Relaxed structures: F-43m BeTe(111)B on P-3m1 La2O3(0001)

4 cells of BeTe(111)B on 4 of La2O3(0001), with [1-10] along [11-20]; the film is strained by −1.7% and −1.7% in the plane and +0.8% along its normal. The learned potential PET-MAD placed the film on the substrate, for up to three pairs of terminations. DFT then relaxed up to 6 Å on each side of the interface, with the rest of the substrate held and the rest of the film rigid, and the same atoms of each slab alone.

The interface (28 Be, 24 La, 36 O and 28 Te atoms), relaxed in r2SCAN+rVV10:
116
Lattice="7.8482 0 0 -3.9241 6.7967 0 0 0 53.76" pbc="T T F"
O -0.001 2.262 7.279
O 3.923 2.262 7.279
O -1.963 5.66 7.279
O 1.961 5.66 7.279
La 1.959 1.127 7.907
La 5.883 1.127 7.907
La -0.003 4.525 7.907
La 3.921 4.525 7.907
O 0.003 0.007 9.442
O 3.927 0.007 9.442
O -1.959 3.405 9.442
O 1.965 3.405 9.442
La -0.003 2.263 10.936
La 3.921 2.263 10.936
La -1.965 5.662 10.936
La 1.959 5.662 10.936
O 1.964 1.134 11.609
O 5.888 1.134 11.609
O 0.002 4.532 11.609
O 3.926 4.532 11.609
O 0 2.266 13.375
O 3.924 2.266 13.375
O -1.962 5.664 13.375
O 1.962 5.664 13.375
La 1.962 1.133 14.034
La 5.886 1.133 14.034
La 0 4.531 14.034
La 3.924 4.531 14.034
O 0 0 15.524
O 3.924 0 15.524
O -1.962 3.398 15.524
O 1.962 3.398 15.524
La 0 2.266 17.015
La 3.924 2.266 17.015
La -1.962 5.664 17.015
La 1.962 5.664 17.015
O 1.962 1.133 17.673
O 5.886 1.133 17.673
O 0 4.531 17.673
O 3.924 4.531 17.673
O 0 2.234 19.442
O -1.99 5.681 19.441
O 1.99 5.681 19.44
O 3.924 2.267 19.529
La 1.947 1.125 20.124
La 5.902 1.125 20.124
La 0.001 4.533 20.106
La 3.925 4.551 20.124
O 7.847 0 21.575
O -1.823 3.482 21.616
O 1.823 3.483 21.615
O 0 6.637 21.614
La 0 2.241 23.072
La 3.924 2.27 23.134
La -1.987 5.681 23.072
La 1.988 5.682 23.072
O 1.959 1.135 23.524
O 5.889 1.135 23.526
O 3.924 4.538 23.529
O 0 4.535 24.003
Be 0 4.538 25.479
Te 3.925 2.276 26.568
Te 0 2.272 26.667
Te -1.964 5.676 26.665
Te 1.964 5.675 26.666
Be 2.035 1.184 27.52
Be 5.814 1.184 27.52
Be 3.925 4.458 27.519
Be 0 4.541 27.71
Te 1.964 1.143 29.969
Te 5.885 1.143 29.969
Te 3.925 4.539 29.969
Te 0.001 4.541 30.059
Be 0.001 0.01 30.826
Be 3.925 0.01 30.826
Be -1.961 3.408 30.826
Be 1.963 3.408 30.826
Te 0 0.01 33.271
Te 3.925 0.01 33.271
Te -1.962 3.408 33.271
Te 1.963 3.408 33.271
Be 0.001 2.276 34.111
Be 3.925 2.276 34.111
Be -1.961 5.674 34.111
Be 1.963 5.674 34.111
Te 0 2.275 36.556
Te 3.925 2.275 36.556
Te -1.961 5.674 36.556
Te 1.963 5.674 36.556
Be 1.963 1.143 37.396
Be 5.887 1.143 37.396
Be 0.001 4.541 37.396
Be 3.925 4.541 37.396
Te 1.963 1.143 39.841
Te 5.887 1.143 39.841
Te 0 4.541 39.841
Te 3.925 4.541 39.841
Be 0.001 0.01 40.68
Be 3.925 0.01 40.68
Be -1.961 3.408 40.68
Be 1.963 3.408 40.68
Te -0.004 0.014 43.104
Te 3.936 0.014 43.103
Te -1.959 3.398 43.103
Te 1.966 3.407 43.12
Be -1.958 5.673 43.886
Be 0.003 2.275 43.993
Be 3.927 2.275 43.992
Be 1.966 5.673 43.992
Te -0.131 2.195 46.449
Te 4.062 2.196 46.449
Te -1.955 5.671 46.381
Te 1.965 5.834 46.447
Be 1.965 1.266 46.507
Be 0.117 4.474 46.507
Be 3.816 4.478 46.503

The strained slab of F-43m BeTe(111)B alone (28 Be and 28 Te atoms), relaxed in r2SCAN+rVV10:
56
Lattice="7.8482 0 0 -3.9241 6.7967 0 0 0 34.56" pbc="T T F"
Be -0.001 4.54 6.91
Te 3.923 2.276 7.556
Te -0.001 2.317 7.763
Te -1.927 5.653 7.763
Te 1.924 5.653 7.763
Be 2.079 1.21 8.585
Be 5.767 1.211 8.585
Be 3.923 4.406 8.585
Be -0.001 4.541 8.979
Te 1.965 1.142 11.065
Te 5.885 1.142 11.065
Te 3.925 4.537 11.065
Te 0.001 4.539 11.265
Be 0.001 0.008 11.948
Be 3.925 0.008 11.948
Be -1.961 3.406 11.948
Be 1.963 3.406 11.948
Te 0.001 0.008 14.393
Te 3.925 0.008 14.393
Te -1.961 3.406 14.393
Te 1.963 3.406 14.393
Be 0.001 2.273 15.233
Be 3.925 2.273 15.233
Be -1.961 5.672 15.233
Be 1.963 5.672 15.233
Te 0.001 2.273 17.678
Te 3.925 2.273 17.678
Te -1.961 5.672 17.678
Te 1.963 5.672 17.678
Be 1.963 1.141 18.518
Be 5.887 1.141 18.518
Be 0.001 4.539 18.518
Be 3.925 4.539 18.518
Te 1.963 1.141 20.963
Te 5.887 1.141 20.963
Te 0.001 4.539 20.963
Te 3.925 4.539 20.963
Be 0.001 0.008 21.802
Be 3.925 0.008 21.802
Be -1.961 3.406 21.802
Be 1.963 3.406 21.802
Te -0.003 0.012 24.226
Te 3.936 0.012 24.225
Te -1.959 3.396 24.225
Te 1.967 3.405 24.242
Be -1.958 5.671 25.008
Be 0.003 2.273 25.115
Be 3.928 2.272 25.114
Be 1.966 5.671 25.113
Te -1.954 5.669 27.502
Be 1.965 1.264 27.629
Te -0.131 2.193 27.571
Te 4.063 2.194 27.57
Be 0.117 4.472 27.629
Be 3.816 4.476 27.625
Te 1.966 5.832 27.568

The interface (28 Be, 24 La, 36 O and 28 Te atoms), relaxed in r2SCAN+rVV10:
116
Lattice="7.8482 0 0 -3.9241 6.7967 0 0 0 56" pbc="T T F"
O -0.001 2.262 6.716
O 3.923 2.262 6.716
O -1.963 5.66 6.716
O 1.961 5.66 6.716
La 1.959 1.127 7.344
La 5.883 1.127 7.344
La -0.003 4.525 7.344
La 3.921 4.525 7.344
O 0.003 0.007 8.879
O 3.927 0.007 8.879
O -1.959 3.405 8.879
O 1.965 3.405 8.879
La -0.003 2.263 10.373
La 3.921 2.263 10.373
La -1.965 5.662 10.373
La 1.959 5.662 10.373
O 1.964 1.134 11.047
O 5.888 1.134 11.047
O 0.002 4.532 11.047
O 3.926 4.532 11.047
O 0 2.266 12.812
O 3.924 2.266 12.812
O -1.962 5.664 12.812
O 1.962 5.664 12.812
La 1.962 1.133 13.471
La 5.886 1.133 13.471
La 0 4.531 13.471
La 3.924 4.531 13.471
O 0 0 14.961
O 3.924 0 14.961
O -1.962 3.398 14.961
O 1.962 3.398 14.961
La 0 2.266 16.452
La 3.924 2.266 16.452
La -1.962 5.664 16.452
La 1.962 5.664 16.452
O 1.962 1.133 17.11
O 5.886 1.133 17.11
O 0 4.531 17.11
O 3.924 4.531 17.11
O 0.003 2.264 18.9
O 3.921 2.264 18.896
O -1.962 5.668 18.896
O 1.961 5.665 18.881
La 1.963 1.133 19.558
La 5.885 1.128 19.551
La 0.004 4.535 19.551
La 3.92 4.534 19.55
O 1.965 3.428 21.028
O 5.882 3.402 21.048
O 0.021 6.785 21.024
O 3.902 6.781 21.027
La -0.006 2.271 22.535
La 3.929 2.272 22.537
La -1.964 5.66 22.536
La 1.963 5.665 22.523
O 1.961 1.136 23.093
O 5.887 1.129 23.164
O 0.005 4.535 23.165
O 3.918 4.536 23.172
Te -0.036 2.301 26.124
Te 3.973 2.3 26.124
Te -1.956 5.626 26.125
Be -1.956 3.409 27.122
Be 0.455 0.27 27.186
Be 3.482 0.27 27.186
Be 1.968 2.892 27.186
Te 3.946 0.003 29.535
Te 7.84 0.003 29.535
Te -1.955 3.41 29.547
Te 1.969 3.427 29.535
Be 1.969 1.145 30.374
Be 5.893 1.166 30.368
Be -0.011 4.533 30.368
Be 3.949 4.532 30.368
Te 1.969 1.146 32.813
Te 5.893 1.146 32.813
Te 0.007 4.544 32.813
Te 3.931 4.544 32.813
Be 0.007 2.279 33.653
Be 3.931 2.279 33.653
Be -1.955 5.677 33.653
Be 1.969 5.677 33.653
Te 0.007 2.279 36.098
Te 3.931 2.279 36.098
Te -1.955 5.677 36.098
Te 1.969 5.677 36.098
Be 0.007 0.013 36.937
Be 3.931 0.013 36.937
Be -1.955 3.411 36.937
Be 1.969 3.411 36.937
Te 0.007 0.013 39.382
Te 3.931 0.013 39.382
Te -1.955 3.411 39.382
Te 1.969 3.411 39.382
Be 1.969 1.146 40.222
Be 5.893 1.146 40.222
Be 0.007 4.544 40.222
Be 3.931 4.544 40.222
Te 1.969 1.146 42.667
Te 5.893 1.146 42.667
Te 0.007 4.544 42.667
Te 3.931 4.544 42.667
Be 0.007 2.277 43.47
Be 3.931 2.278 43.454
Be -1.951 5.678 43.483
Be 1.964 5.678 43.487
Te 3.937 2.216 45.921
Te -1.88 5.712 45.987
Te 1.894 5.716 45.996
Te 0.014 2.262 46.06
Be 2.028 3.438 46.277
Be 5.848 3.435 46.279
Be 3.933 6.729 46.289
Be 3.924 0.072 47.121
Te 3.889 0.312 49.328

The strained slab of F-43m BeTe(111)B alone (28 Be and 28 Te atoms), relaxed in r2SCAN+rVV10:
56
Lattice="7.8482 0 0 -3.9241 6.7967 0 0 0 38.4" pbc="T T F"
Te -0.034 2.298 7.592
Te 3.973 2.297 7.593
Te -1.955 5.624 7.591
Be -1.954 3.407 8.61
Be 0.464 0.272 8.668
Be 3.475 0.271 8.668
Be 1.97 2.88 8.669
Te 3.944 0.001 11.017
Te 7.84 0.001 11.017
Te -1.956 3.407 11.032
Te 1.968 3.423 11.017
Be 1.968 1.141 11.861
Be 5.892 1.163 11.853
Be -0.012 4.53 11.854
Be 3.948 4.529 11.853
Te 1.966 1.142 14.299
Te 5.89 1.142 14.299
Te 0.004 4.541 14.299
Te 3.928 4.541 14.299
Be 0.004 2.275 15.139
Be 3.928 2.275 15.139
Be -1.958 5.673 15.139
Be 1.966 5.673 15.139
Te 0.004 2.275 17.584
Te 3.928 2.275 17.584
Te -1.958 5.673 17.584
Te 1.966 5.673 17.584
Be 0.004 0.01 18.423
Be 3.928 0.01 18.423
Be -1.958 3.408 18.423
Be 1.966 3.408 18.423
Te 0.004 0.009 20.868
Te 3.928 0.009 20.868
Te -1.958 3.408 20.868
Te 1.966 3.408 20.868
Be 1.966 1.142 21.708
Be 5.89 1.142 21.708
Be 0.004 4.541 21.708
Be 3.928 4.541 21.708
Te 1.966 1.142 24.153
Te 5.89 1.142 24.153
Te 0.004 4.541 24.153
Te 3.928 4.541 24.153
Be 3.928 2.275 24.94
Be 0.003 2.274 24.956
Be -1.955 5.674 24.969
Be 1.961 5.674 24.973
Te 3.933 2.212 27.407
Te 0.01 2.259 27.546
Te -1.883 5.709 27.473
Te 1.891 5.712 27.482
Be 2.025 3.435 27.763
Be 5.844 3.431 27.765
Be 3.93 6.726 27.775
Be 3.921 0.068 28.608
Te 3.886 0.309 30.814
